Relaxed structures from a DFT study of a Si vacancy near the interface of Si4O5N2 on Si(001)

They can include metastable forms and reference structures, such as a clean host or a free molecule. Learned potentials proposed many of the starting structures, and made any amorphous part.

A periodic cell (H6N22O54Si153, charge -4), relaxed in r2SCAN:
235
Lattice="11.5491 0 0 0 11.5491 0 -0.5436 -0.5228 28.8671" pbc="T T T"
O 10.531 4.585 0.072
O 10.853 7.503 0.113
O 3.304 11.29 0.341
O 0.394 11.364 0.303
O 5.189 6.009 0.546
Si 10.295 11.511 0.523
Si 4.578 7.5 0.647
Si 4.95 11.251 0.649
Si 5.275 3.279 0.724
Si 2.224 3.539 0.671
Si 9.456 7.243 1.026
Si 2.291 7.519 1.042
Si 1.841 11.331 1.133
Si 9.722 4.897 1.563
O 5.594 8.056 1.788
Si 9.628 2.019 1.861
Si 9.527 9.492 1.94
Si 5.583 5.184 1.971
Si 5.55 1.474 2.088
Si 1.89 5.457 2.071
Si 1.861 1.795 2.251
Si 5.566 9.634 2.279
Si 1.816 9.378 2.365
Si 7.683 5.389 3.099
Si 7.659 1.657 3.238
Si 11.389 5.383 3.263
Si 11.379 1.753 3.444
Si 7.646 9.568 3.393
Si 3.782 5.511 3.477
Si 11.327 9.365 3.485
Si 3.759 1.689 3.595
Si 3.707 9.513 3.712
Si 7.606 7.423 4.543
Si 7.553 3.605 4.655
Si 11.364 7.348 4.695
Si 11.436 3.634 4.834
Si 3.758 7.453 4.846
Si 11.408 11.345 4.788
Si 7.621 11.417 4.793
Si 3.764 3.641 4.895
Si 3.694 11.403 5.02
Si 9.457 3.643 6.118
Si 1.756 7.442 6.109
Si 9.452 7.445 6.068
Si 5.744 7.462 6.093
Si 1.798 3.635 6.209
Si 5.72 3.627 6.173
Si 1.722 11.361 6.238
Si 5.707 11.364 6.202
Si 9.511 11.376 6.179
Si 9.49 1.743 7.54
Si 1.784 5.574 7.548
Si 5.691 5.571 7.514
Si 9.458 5.567 7.504
Si 1.752 9.385 7.491
Si 5.683 9.393 7.494
Si 9.483 9.396 7.463
Si 1.768 1.727 7.583
Si 5.674 1.72 7.561
Si 3.703 9.422 8.828
Si -0.148 1.739 8.931
Si 3.724 1.711 8.898
Si 7.577 1.716 8.927
Si -0.159 5.589 8.902
Si 3.741 5.593 8.888
Si 7.574 5.589 8.925
Si -0.152 9.433 8.87
Si 7.586 9.436 8.881
Si 3.715 3.639 10.245
Si 3.696 7.546 10.243
Si 7.55 3.644 10.264
Si -0.142 3.658 10.279
Si -0.142 7.546 10.256
Si 7.563 7.541 10.268
Si -0.147 11.348 10.288
Si 3.695 11.326 10.251
Si 7.557 11.339 10.3
Si 5.594 -0.193 11.644
Si 1.8 3.638 11.623
Si 9.467 3.621 11.608
Si 5.622 3.663 11.618
Si 1.781 7.539 11.635
Si 5.614 7.635 11.597
Si 9.495 7.589 11.617
Si 1.795 -0.195 11.663
Si 9.488 -0.181 11.672
Si 9.506 5.598 12.836
Si 5.556 5.674 12.845
Si 5.572 1.733 13.006
Si 1.774 5.575 12.953
Si 1.766 1.735 13.051
Si 9.461 1.739 13.055
Si 1.82 9.445 13.066
Si 5.63 9.505 13.111
Si 9.466 9.479 13.082
Si 7.535 5.766 14.044
Si -0.19 5.452 14.261
Si 3.707 5.675 14.318
Si 7.491 1.723 14.386
Si 3.69 1.812 14.445
Si -0.131 9.427 14.412
Si -0.166 1.717 14.453
Si 3.717 9.46 14.534
Si 7.568 9.623 14.531
Si 7.332 3.859 15.299
Si -0.117 7.375 15.55
Si 7.528 7.54 15.59
Si -0.191 -0.222 15.832
Si 3.732 -0.098 15.834
Si -0.249 3.635 15.847
Si 3.617 3.809 15.763
Si 3.725 7.479 15.888
Si 7.631 -0.019 16.067
Si 9.077 3.881 16.755
Si 5.631 4.455 16.809
Si 9.485 7.114 16.783
Si 5.781 6.798 16.944
Si 1.68 6.903 16.961
Si 1.74 0.174 17.062
H 1.717 1.67 17.12
Si 1.705 4.404 17.075
Si 5.585 -0.029 17.319
N 9.28 5.452 17.433
Si 9.685 0.01 17.505
O 8.312 2.793 17.809
O 5.354 10.134 18.247
O 1.361 7.897 18.265
O 6.04 3.965 18.373
N 9.761 7.661 18.442
N 5.662 1.354 18.461
O 6.289 7.005 18.509
O 9.501 10.28 18.508
O 10.229 1.179 18.583
Si 6.911 2.618 18.626
O 1.974 3.728 18.573
Si 9.683 6.031 18.963
Si 1.832 -0.033 19.408
Si 9.386 8.97 19.445
O 11.113 5.462 19.486
O 3.397 8.703 19.62
Si 4.418 9.97 19.583
N 3.554 -0.073 19.654
Si 1.784 8.407 19.732
Si 4.547 1.346 19.814
Si 7.128 7.096 19.891
N 1.036 1.513 20.005
N 7.791 8.702 20.03
Si 10.854 1.368 20.085
O 7.427 2.342 20.132
Si 1.919 3.064 20.051
N 8.466 5.949 20.144
N 1.177 10.023 20.153
N 3.482 2.549 20.594
O 1.337 7.122 20.713
O 7.561 -0.27 20.841
Si 0.421 5.721 20.844
O 10.354 9.057 20.808
O 5.407 9.743 20.843
O 10.549 0.021 20.907
H 6.122 6.877 20.931
O 10.186 2.53 21.02
O 1.315 4.321 20.997
Si 7.013 9.775 21.095
Si -0.146 10.248 21.245
Si 7.066 1.222 21.267
N 5.383 1.203 21.369
Si 8.979 5.683 21.759
N 10.72 5.891 22.046
H 2.932 0.525 22.104
Si 3.886 1.636 22.096
O 8.598 4.189 22.255
Si 9.263 2.722 22.373
O 8.012 1.681 22.499
O 8.052 6.75 22.551
O 7.31 9.311 22.627
O 0.4 10.542 22.758
Si 7.183 7.857 23.346
O 5.585 7.511 23.358
O 3.937 2.08 23.659
O 10.121 2.566 23.733
Si 10.918 6.202 23.737
H 1.114 4.668 23.826
O 10.791 7.803 24.024
O 3.161 8.15 24.329
Si 0.894 11.028 24.265
O 2.422 0.026 24.362
H 7.102 4.321 24.354
N 0.787 5.467 24.353
O 9.583 5.602 24.443
Si 4.639 7.549 24.683
O -0.001 0.714 24.843
Si 3.531 1.081 24.932
N 7.779 7.78 24.94
N 7.027 5.021 25.075
N 0.811 9.564 25.144
Si 10.349 1.788 25.156
O 4.516 6.044 25.295
Si 8.314 6.111 25.326
Si 10.841 8.815 25.307
O 4.832 0.26 25.426
O 9.723 9.971 25.382
Si 2.125 8.551 25.541
O 9.053 0.926 25.575
N 5.311 8.628 25.837
Si 1.258 5.568 26.026
O 2.933 1.994 26.11
Si 5.659 5.155 26.103
Si 6.993 8.818 26.098
N 7.206 10.538 26.06
O 1.722 7.118 26.187
O 10.588 2.858 26.341
Si 8.823 11.028 26.261
O 2.397 4.503 26.439
O 2.898 9.42 26.648
Si 5.876 -0.056 26.669
N 5.02 3.686 26.687
O 10.81 7.958 26.655
N 8.815 6.177 26.93
Si 3.369 3.314 27
N -0.077 5.315 27.074
O 6.432 1.33 27.242
Si 4.386 9.12 27.186
O 6.193 6.133 27.289
Si 10.381 6.591 27.419
O 7.407 8.35 27.599
Si 10.954 3.764 27.677
Si 6.202 2.883 27.816
O 9.237 11.032 27.828
N 5.055 10.544 27.885
Si 7.549 6.725 27.975
O 7.494 3.7 28.068
O 4.274 7.9 28.217
O 0.633 2.897 28.286
H 1.22 7.206 28.551
N 3.196 2.95 28.696

A periodic cell (H6N22O54Si153, charge -3, net moment 1 μB), relaxed in r2SCAN:
235
Lattice="11.5491 0 0 0 11.5491 0 -0.5436 -0.5228 28.8671" pbc="T T T"
O 10.532 4.583 0.068
O 10.854 7.505 0.116
O 3.3 11.298 0.348
O 0.386 11.374 0.316
Si 10.287 11.519 0.52
O 5.183 6.013 0.552
Si 4.574 7.506 0.65
Si 4.946 11.255 0.648
Si 5.262 3.279 0.732
Si 2.216 3.541 0.669
Si 9.454 7.241 1.021
Si 2.286 7.524 1.037
Si 1.836 11.337 1.138
Si 9.707 4.888 1.544
O 5.581 8.057 1.804
Si 9.617 2.03 1.864
Si 9.522 9.494 1.941
Si 5.571 5.187 1.974
Si 5.541 1.475 2.096
Si 1.877 5.463 2.067
Si 1.855 1.802 2.255
Si 5.557 9.638 2.281
Si 1.81 9.381 2.364
Si 7.673 5.388 3.099
Si 7.65 1.664 3.243
Si 11.372 5.386 3.254
Si 11.371 1.762 3.447
Si 7.639 9.573 3.392
Si 3.768 5.516 3.476
Si 11.321 9.37 3.485
Si 3.75 1.693 3.601
Si 3.698 9.519 3.715
Si 7.6 7.426 4.537
Si 7.545 3.611 4.659
Si 11.355 7.351 4.692
Si 11.429 3.643 4.833
Si 3.748 7.458 4.844
Si 7.613 11.422 4.794
Si 11.399 11.351 4.785
Si 3.756 3.648 4.896
Si 3.683 11.408 5.024
Si 9.45 3.648 6.119
Si 1.746 7.446 6.107
Si 9.443 7.45 6.065
Si 5.735 7.463 6.087
Si 1.79 3.64 6.209
Si 5.71 3.631 6.175
Si 1.71 11.368 6.238
Si 5.698 11.37 6.201
Si 9.504 11.381 6.178
Si 9.485 1.747 7.541
Si 5.686 5.577 7.516
Si 9.451 5.573 7.506
Si 1.743 9.39 7.487
Si 5.678 9.396 7.488
Si 9.477 9.4 7.464
Si 1.761 1.732 7.583
Si 5.667 1.724 7.563
Si 1.779 5.58 7.55
Si 3.696 9.423 8.821
Si -0.153 1.742 8.932
Si 3.717 1.714 8.897
Si 7.571 1.72 8.926
Si -0.165 5.593 8.901
Si 3.735 5.597 8.889
Si 7.568 5.592 8.926
Si -0.158 9.434 8.868
Si 7.578 9.438 8.88
Si 3.712 3.642 10.242
Si 3.692 7.553 10.241
Si 3.694 11.327 10.245
Si 7.548 3.647 10.263
Si -0.147 3.661 10.277
Si -0.146 7.549 10.256
Si 7.56 7.544 10.268
Si -0.148 11.348 10.284
Si 7.555 11.343 10.297
Si 5.591 -0.192 11.643
Si 1.797 3.638 11.622
Si 9.465 3.622 11.608
Si 5.62 3.662 11.619
Si 1.776 7.539 11.638
Si 5.61 7.635 11.6
Si 9.492 7.587 11.618
Si 1.794 -0.199 11.661
Si 9.486 -0.182 11.668
Si 9.506 5.597 12.837
Si 5.556 5.674 12.845
Si 1.768 1.733 13.046
Si 5.575 1.733 13.008
Si 1.775 5.572 12.955
Si 9.464 1.738 13.051
Si 1.821 9.445 13.07
Si 5.633 9.505 13.109
Si 9.469 9.479 13.078
Si 7.536 5.764 14.041
Si -0.19 5.446 14.258
Si 3.708 5.67 14.316
Si -0.163 1.711 14.445
Si 7.495 1.718 14.383
Si 3.688 1.807 14.442
Si -0.132 9.424 14.412
Si 3.724 9.456 14.532
Si 7.572 9.62 14.524
Si 7.34 3.855 15.294
Si -0.112 7.369 15.548
Si 7.539 7.539 15.589
Si -0.18 -0.225 15.831
Si 3.737 -0.102 15.834
Si -0.246 3.625 15.843
Si 3.621 3.806 15.76
Si 3.734 7.474 15.885
Si 7.634 -0.018 16.069
Si 9.08 3.874 16.756
Si 5.636 4.448 16.807
Si 9.493 7.102 16.788
Si 5.79 6.798 16.946
Si 1.687 6.9 16.963
Si 1.749 0.165 17.064
H 1.735 1.663 17.105
Si 1.711 4.391 17.08
Si 5.587 -0.032 17.323
N 9.289 5.443 17.433
Si 9.692 0 17.507
O 8.313 2.781 17.797
O 5.355 10.126 18.237
O 1.368 7.887 18.264
O 6.048 3.961 18.365
N 9.768 7.654 18.439
N 5.663 1.352 18.456
O 6.296 6.997 18.506
O 9.505 10.267 18.497
O 10.236 1.173 18.573
Si 6.915 2.611 18.625
O 1.979 3.718 18.572
Si 9.689 6.024 18.968
Si 1.837 -0.039 19.413
Si 9.391 8.962 19.447
O 11.12 5.457 19.484
N 3.56 -0.079 19.647
O 3.402 8.696 19.611
Si 4.423 9.963 19.58
Si 1.79 8.4 19.734
Si 4.55 1.341 19.816
Si 7.133 7.09 19.894
N 1.04 1.506 20
N 7.795 8.696 20.026
Si 10.857 1.362 20.082
O 7.433 2.336 20.127
Si 1.923 3.057 20.055
N 8.47 5.944 20.143
N 1.182 10.016 20.151
N 3.486 2.543 20.594
O 1.342 7.115 20.71
O 7.566 -0.275 20.831
Si 0.424 5.716 20.848
O 10.361 9.051 20.804
O 5.413 9.737 20.836
O 10.55 0.012 20.895
H 6.121 6.872 20.928
O 10.188 2.524 21.012
O 1.317 4.313 20.994
Si 7.019 9.771 21.093
Si -0.141 10.243 21.246
Si 7.073 1.216 21.265
N 5.389 1.199 21.365
Si 8.983 5.68 21.763
N 10.724 5.889 22.047
H 2.943 0.518 22.105
Si 3.894 1.631 22.1
O 8.601 4.184 22.25
Si 9.268 2.718 22.37
O 8.02 1.674 22.494
O 8.051 6.747 22.547
O 7.316 9.309 22.623
O 0.406 10.545 22.755
Si 7.185 7.857 23.348
O 5.587 7.513 23.359
O 3.945 2.08 23.659
O 10.13 2.566 23.727
Si 10.922 6.202 23.74
H 1.101 4.653 23.838
O 10.796 7.804 24.026
H 7.092 4.332 24.35
O 3.164 8.154 24.331
Si 0.9 11.031 24.266
O 2.428 0.029 24.364
N 0.79 5.465 24.355
O 9.583 5.603 24.439
Si 4.642 7.551 24.684
O 0.003 0.716 24.841
Si 3.536 1.084 24.935
N 7.782 7.781 24.941
N 7.032 5.016 25.087
N 0.814 9.567 25.144
Si 10.354 1.79 25.151
O 4.519 6.046 25.299
Si 8.317 6.111 25.327
Si 10.844 8.817 25.308
O 4.838 0.269 25.434
O 9.725 9.973 25.382
Si 2.128 8.555 25.542
O 9.056 0.93 25.571
N 5.314 8.63 25.84
Si 1.263 5.571 26.027
O 2.938 2.001 26.11
Si 5.66 5.159 26.108
Si 6.996 8.822 26.098
N 7.207 10.543 26.063
O 1.724 7.122 26.188
O 10.589 2.864 26.334
Si 8.825 11.032 26.256
O 2.403 4.509 26.445
Si 5.881 -0.047 26.675
N 5.027 3.691 26.703
O 10.811 7.963 26.658
O 2.901 9.421 26.653
N 8.818 6.177 26.932
Si 3.373 3.318 27.003
N -0.073 5.318 27.077
Si 4.39 9.124 27.187
O 6.44 1.337 27.255
O 6.195 6.133 27.297
Si 10.384 6.595 27.419
O 7.412 8.355 27.599
Si 10.955 3.766 27.67
Si 6.201 2.885 27.839
O 9.238 11.04 27.826
N 5.056 10.55 27.89
Si 7.552 6.731 27.972
O 7.485 3.702 28.144
O 4.282 7.91 28.227
O 0.627 2.892 28.285
H 1.217 7.214 28.546
N 3.189 2.951 28.7

A periodic cell (H6N22O54Si153, charge -2), relaxed in r2SCAN:
235
Lattice="11.5491 0 0 0 11.5491 0 -0.5436 -0.5228 28.8671" pbc="T T T"
O 10.746 7.041 0.299
O 0.423 11.171 0.32
O 3.312 11.291 0.341
O 9.444 2.476 0.471
O 5.066 6.055 0.571
Si 10.325 11.067 0.581
Si 4.955 11.266 0.643
Si 2.169 3.625 0.686
Si 4.506 7.564 0.667
Si 5.282 3.385 0.754
O 9.221 5.019 0.766
Si 2.224 7.618 1.047
Si 1.857 11.313 1.148
Si 9.314 6.66 1.27
Si 9.598 1.503 1.793
O 5.491 8.09 1.855
Si 5.533 5.32 2.019
Si 9.584 9.152 1.96
Si 5.534 1.532 2.058
Si 1.796 5.574 2.088
Si 1.85 1.835 2.198
Si 5.572 9.678 2.301
Si 1.839 9.43 2.456
Si 7.617 5.884 3.065
Si 7.629 1.765 3.214
Si 11.221 5.751 3.186
Si 11.367 1.909 3.374
Si 7.686 9.666 3.357
Si 3.701 5.608 3.484
Si 11.33 9.458 3.537
Si 3.737 1.773 3.566
Si 3.737 9.595 3.766
Si 7.631 3.862 4.482
Si 11.375 -0.056 4.746
Si 11.366 3.882 4.678
Si 7.527 7.648 4.664
Si 7.607 -0.023 4.763
Si 11.414 7.496 4.798
Si 3.737 3.733 4.868
Si 3.746 7.538 4.886
Si 3.682 -0.037 5.021
Si 1.73 3.758 6.123
Si 5.758 3.773 6.056
Si 9.453 3.781 6.051
Si 9.445 7.581 6.093
Si 1.691 -0.059 6.21
Si 5.7 -0.069 6.188
Si 9.493 -0.053 6.156
Si 1.77 7.579 6.179
Si 5.696 7.6 6.17
Si 1.738 1.863 7.535
Si 5.692 1.868 7.494
Si 9.477 1.874 7.494
Si 1.777 5.659 7.538
Si 5.69 5.659 7.504
Si 9.445 5.674 7.487
Si 1.747 9.531 7.506
Si 5.649 9.534 7.524
Si 9.471 9.524 7.471
Si 3.72 1.831 8.832
Si 3.681 9.55 8.846
Si -0.163 1.836 8.9
Si 7.571 1.819 8.891
Si 3.733 5.662 8.873
Si 7.568 5.664 8.913
Si 11.378 5.669 8.883
Si -0.164 9.535 8.868
Si 7.569 9.536 8.882
Si 3.693 -0.094 10.229
Si 3.713 3.716 10.229
Si -0.15 7.627 10.234
Si 3.687 7.633 10.216
Si 7.555 7.62 10.247
Si -0.152 -0.106 10.269
Si 7.551 -0.105 10.28
Si -0.154 3.737 10.261
Si 7.548 3.723 10.252
Si 1.791 -0.12 11.644
Si 5.589 -0.113 11.629
Si 1.793 3.693 11.607
Si 5.621 3.717 11.609
Si 9.462 3.679 11.598
Si 1.77 7.594 11.623
Si 9.487 7.64 11.6
Si 5.605 7.69 11.583
Si 9.48 -0.113 11.653
Si 9.501 5.649 12.825
Si 5.557 5.727 12.833
Si 1.773 5.621 12.941
Si 1.763 1.789 13.04
Si 5.582 1.79 13.005
Si 9.461 1.793 13.041
Si 1.82 9.502 13.047
Si 9.468 9.53 13.05
Si 5.632 9.559 13.082
Si 7.536 5.797 14.033
Si -0.196 5.469 14.239
Si 3.709 5.697 14.299
Si -0.169 1.734 14.431
Si 7.497 1.747 14.376
Si 3.688 1.836 14.428
Si -0.137 9.451 14.387
Si 3.727 9.484 14.505
Si 7.573 9.645 14.498
Si 7.344 3.881 15.282
Si -0.114 7.39 15.53
Si 7.548 7.568 15.588
Si 3.622 3.829 15.744
Si -0.186 -0.209 15.815
Si 3.737 -0.083 15.811
Si -0.253 3.636 15.828
Si 3.746 7.497 15.867
Si 7.625 0 16.058
Si 9.074 3.869 16.753
Si 5.636 4.461 16.799
Si 9.498 7.09 16.788
Si 5.795 6.816 16.947
Si 1.697 6.891 16.929
Si 1.749 0.181 17.033
H 1.742 1.679 17.071
Si 1.711 4.38 17.072
Si 5.577 -0.037 17.313
N 9.294 5.434 17.429
Si 9.677 -0.032 17.501
O 8.307 2.768 17.788
O 1.377 7.832 18.249
O 5.361 10.115 18.22
O 6.048 3.958 18.349
N 5.642 1.348 18.436
N 9.768 7.633 18.433
O 6.297 6.981 18.51
O 9.472 10.229 18.475
O 10.219 1.108 18.59
Si 6.902 2.599 18.612
O 1.974 3.712 18.565
Si 9.691 6.006 18.971
Si 1.834 -0.064 19.372
Si 9.38 8.933 19.44
O 11.117 5.444 19.498
N 3.553 -0.111 19.619
O 3.416 8.659 19.582
Si 4.427 9.936 19.565
Si 1.806 8.361 19.708
Si 4.529 1.318 19.799
Si 7.131 7.059 19.903
N 1.033 1.479 19.971
Si 1.908 3.034 20.044
N 7.794 8.662 20.038
Si 10.858 1.302 20.091
O 7.402 2.3 20.115
N 8.475 5.919 20.149
N 1.182 9.977 20.07
N 3.467 2.51 20.587
O 1.344 7.095 20.705
O 7.557 -0.314 20.837
O 10.368 9.006 20.776
O 5.409 9.702 20.828
Si 0.423 5.696 20.864
H 6.121 6.831 20.937
O 10.62 -0.031 20.965
O 10.142 2.467 20.972
O 1.306 4.284 20.992
Si 7.013 9.731 21.108
Si 7.034 1.174 21.248
Si -0.097 10.158 21.215
N 5.354 1.146 21.348
Si 8.992 5.642 21.769
H 2.889 0.475 22.079
Si 3.859 1.573 22.086
N 10.727 5.86 22.076
O 8.609 4.142 22.242
Si 9.228 2.655 22.329
O 7.955 1.648 22.484
O 8.064 6.698 22.573
O 7.309 9.258 22.638
O 0.549 10.271 22.702
O 5.613 7.443 23.392
Si 7.208 7.808 23.378
O 3.916 1.989 23.656
O 10.099 2.409 23.655
Si 10.913 6.098 23.791
H 1.103 4.548 23.851
O 10.784 7.665 24.199
Si 0.976 10.808 24.209
H 7.041 4.38 24.305
O 2.48 -0.126 24.391
N 0.797 5.367 24.36
O 3.179 8.06 24.374
O 9.57 5.482 24.479
O 0 0.479 24.594
Si 4.671 7.502 24.715
Si 3.56 0.978 24.935
Si 10.471 1.598 25.014
N 7.805 7.714 24.978
N 7.056 4.935 25.147
N 0.831 9.426 25.198
O 4.544 6.002 25.348
O 4.907 0.213 25.406
Si 8.333 6.047 25.382
Si 10.866 8.683 25.472
O 9.763 9.855 25.474
Si 2.147 8.43 25.596
O 9.222 0.853 25.734
N 5.348 8.593 25.854
O -0.467 2.684 26.026
Si 1.246 5.461 26.035
O 3.006 1.898 26.139
Si 5.675 5.116 26.141
Si 7.031 8.76 26.138
N 7.261 10.485 26.089
O 1.719 7.004 26.238
Si 8.891 10.926 26.347
O 2.409 4.405 26.418
Si 5.921 -0.112 26.665
N 5.08 3.622 26.718
O 2.913 9.325 26.687
O 10.789 7.875 26.872
Si 3.398 3.248 27.006
N -0.127 5.194 27.042
N 8.784 6.079 27.01
Si 4.418 9.097 27.197
O 6.48 1.273 27.268
Si 10.879 3.565 27.399
O 6.227 5.973 27.401
Si 10.354 6.444 27.562
O 7.409 8.282 27.648
Si 6.285 2.825 27.812
N 5.065 10.536 27.881
O 9.232 10.808 27.919
Si 7.542 6.683 28.105
O 4.369 7.892 28.238
O 0.424 2.935 28.442
Si 8.687 3.352 28.5
H 1.074 7.368 28.596
N 3.18 2.99 28.708

A periodic cell (H6N22O54Si153, charge -2), relaxed in r2SCAN:
235
Lattice="11.5491 0 0 0 11.5491 0 -0.5436 -0.5228 28.8671" pbc="T T T"
Si 9.473 4.287 -0.002
O 10.759 7.065 0.291
O 0.412 11.244 0.312
O 3.303 11.294 0.344
O 5.065 6.033 0.552
Si 10.31 11.213 0.574
Si 2.166 3.601 0.692
Si 4.5 7.541 0.667
Si 4.944 11.243 0.652
Si 5.232 3.334 0.765
O 9.62 2.965 0.961
Si 2.22 7.598 1.048
Si 1.847 11.32 1.146
Si 9.362 6.432 1.189
O 5.505 8.064 1.84
Si 9.649 1.62 1.9
Si 9.578 9.233 1.9
Si 5.519 5.283 1.994
Si 5.532 1.496 2.08
Si 1.803 5.548 2.078
Si 1.851 1.82 2.227
Si 5.569 9.652 2.298
Si 1.819 9.422 2.436
Si 7.63 5.774 3.002
Si 7.628 1.722 3.242
Si 11.23 5.676 3.154
Si 7.696 9.653 3.332
Si 11.408 1.837 3.474
Si 3.702 5.581 3.48
Si 11.303 9.446 3.505
Si 3.741 1.742 3.587
Si 3.722 9.572 3.749
Si 7.624 3.809 4.493
Si 7.552 7.595 4.587
Si 11.375 3.844 4.702
Si 11.398 7.462 4.745
Si 7.602 -0.07 4.777
Si 11.4 11.424 4.796
Si 3.74 3.71 4.874
Si 3.743 7.515 4.87
Si 3.683 -0.075 5.03
Si 1.739 3.734 6.137
Si 5.756 3.745 6.066
Si 9.451 3.749 6.058
Si 1.756 7.542 6.148
Si 9.443 7.541 6.063
Si 5.717 7.561 6.122
Si 1.71 -0.104 6.244
Si 5.7 -0.103 6.198
Si 9.493 -0.091 6.167
Si 1.745 1.834 7.545
Si 5.69 1.838 7.5
Si 9.477 1.841 7.498
Si 1.777 5.641 7.537
Si 5.694 5.641 7.495
Si 9.444 5.649 7.482
Si 1.752 9.478 7.51
Si 5.662 9.486 7.508
Si 9.47 9.48 7.464
Si 3.724 1.808 8.84
Si 3.693 9.503 8.838
Si -0.162 1.811 8.902
Si 7.571 1.795 8.894
Si 3.737 5.645 8.868
Si 7.568 5.644 8.91
Si 11.378 5.647 8.88
Si -0.164 9.499 8.864
Si 7.573 9.502 8.878
Si 3.697 -0.129 10.22
Si 3.716 3.699 10.228
Si -0.149 7.601 10.238
Si 3.694 7.605 10.223
Si -0.151 -0.136 10.264
Si 7.552 -0.133 10.276
Si -0.153 3.716 10.26
Si 7.549 3.703 10.25
Si 7.557 7.595 10.252
Si 1.794 -0.145 11.638
Si 5.59 -0.136 11.626
Si 1.795 3.677 11.605
Si 5.623 3.701 11.609
Si 9.463 3.662 11.597
Si 1.772 7.573 11.625
Si 9.489 7.62 11.604
Si 5.609 7.669 11.59
Si 9.482 -0.134 11.65
Si 9.503 5.63 12.828
Si 5.559 5.708 12.838
Si 1.774 5.603 12.944
Si 1.766 1.77 13.034
Si 5.582 1.772 13.001
Si 9.463 1.775 13.038
Si 1.822 9.484 13.048
Si 5.633 9.543 13.085
Si 9.47 9.513 13.052
Si 7.538 5.784 14.035
Si -0.194 5.457 14.243
Si 3.709 5.684 14.301
Si -0.166 1.723 14.428
Si 7.498 1.735 14.373
Si 3.688 1.823 14.427
Si -0.134 9.438 14.387
Si 3.728 9.473 14.508
Si 7.574 9.635 14.5
Si 7.346 3.869 15.284
Si -0.113 7.38 15.533
Si 7.547 7.558 15.586
Si 3.622 3.818 15.746
Si -0.181 -0.22 15.813
Si 3.737 -0.093 15.815
Si -0.251 3.626 15.83
Si 3.745 7.487 15.868
Si 7.625 -0.008 16.059
Si 9.076 3.864 16.756
Si 5.636 4.453 16.798
Si 9.497 7.087 16.788
Si 5.795 6.809 16.947
Si 1.696 6.891 16.938
Si 1.75 0.172 17.039
H 1.742 1.67 17.072
Si 1.712 4.376 17.076
Si 5.577 -0.04 17.318
N 9.294 5.43 17.431
Si 9.679 -0.032 17.494
O 8.307 2.765 17.789
O 5.359 10.114 18.228
O 1.378 7.841 18.253
N 5.643 1.347 18.439
O 6.047 3.956 18.35
N 9.763 7.635 18.433
O 6.296 6.981 18.509
O 9.472 10.234 18.475
O 10.227 1.118 18.57
Si 6.902 2.598 18.614
O 1.976 3.712 18.568
Si 9.688 6.009 18.973
Si 1.834 -0.061 19.382
Si 9.376 8.937 19.439
O 11.116 5.449 19.498
N 3.553 -0.106 19.626
O 3.412 8.666 19.591
Si 4.427 9.94 19.574
Si 1.802 8.368 19.716
Si 4.531 1.322 19.805
Si 7.128 7.064 19.904
N 1.032 1.483 19.973
Si 1.909 3.038 20.049
N 7.79 8.667 20.038
Si 10.855 1.315 20.076
O 7.405 2.304 20.116
N 8.472 5.926 20.149
N 1.18 9.984 20.089
N 3.468 2.515 20.591
O 1.343 7.099 20.708
O 7.556 -0.309 20.838
O 10.362 9.015 20.779
O 5.409 9.707 20.836
O 10.597 -0.021 20.936
Si 0.421 5.702 20.864
H 6.117 6.836 20.937
O 10.145 2.483 20.958
O 1.305 4.289 20.994
Si 7.014 9.736 21.112
Si -0.115 10.178 21.218
Si 7.04 1.18 21.252
N 5.359 1.154 21.352
Si 8.988 5.654 21.77
H 2.896 0.481 22.084
Si 3.865 1.581 22.092
N 10.724 5.875 22.073
O 8.607 4.151 22.235
Si 9.237 2.669 22.323
O 7.97 1.655 22.482
O 8.065 6.714 22.573
O 7.318 9.27 22.644
O 0.496 10.337 22.715
O 5.616 7.464 23.391
Si 7.211 7.821 23.387
O 10.121 2.434 23.643
O 3.923 1.995 23.663
H 1.104 4.572 23.842
Si 10.909 6.114 23.788
O 10.773 7.678 24.208
Si 0.944 10.857 24.223
H 7.063 4.346 24.309
N 0.8 5.392 24.349
O 2.461 -0.105 24.375
O 3.187 8.094 24.357
O 9.566 5.485 24.463
O 0 0.536 24.67
Si 4.668 7.509 24.71
Si 3.545 0.983 24.935
Si 10.427 1.643 25.032
N 7.804 7.715 24.988
N 7.042 4.942 25.123
N 0.821 9.454 25.186
O 4.526 5.998 25.317
O 4.878 0.2 25.418
Si 8.329 6.041 25.371
Si 10.861 8.709 25.472
O 9.753 9.876 25.488
Si 2.148 8.467 25.571
O 9.149 0.863 25.655
N 5.346 8.576 25.872
Si 1.257 5.499 26.02
O 2.972 1.9 26.132
O 10.93 2.741 26.086
Si 5.659 5.114 26.114
N 7.244 10.469 26.115
O 1.733 7.04 26.215
Si 7.029 8.739 26.17
Si 8.865 10.959 26.331
O 2.398 4.421 26.405
Si 5.895 -0.133 26.673
N 5.031 3.626 26.7
O 2.912 9.359 26.666
O 10.799 7.915 26.879
Si 3.354 3.251 26.999
N -0.088 5.243 27.047
N 8.809 6.085 26.992
Si 4.402 9.086 27.2
O 6.43 1.266 27.272
O 6.209 6.004 27.348
Si 10.898 3.64 27.468
Si 10.373 6.478 27.549
O 7.42 8.248 27.679
Si 6.116 2.781 27.809
N 5.057 10.515 27.895
O 9.223 10.946 27.906
O 7.55 3.497 27.973
Si 7.545 6.625 28.088
O 4.315 7.88 28.235
O 0.487 2.919 28.396
H 1.097 7.333 28.583
N 3.156 2.967 28.705
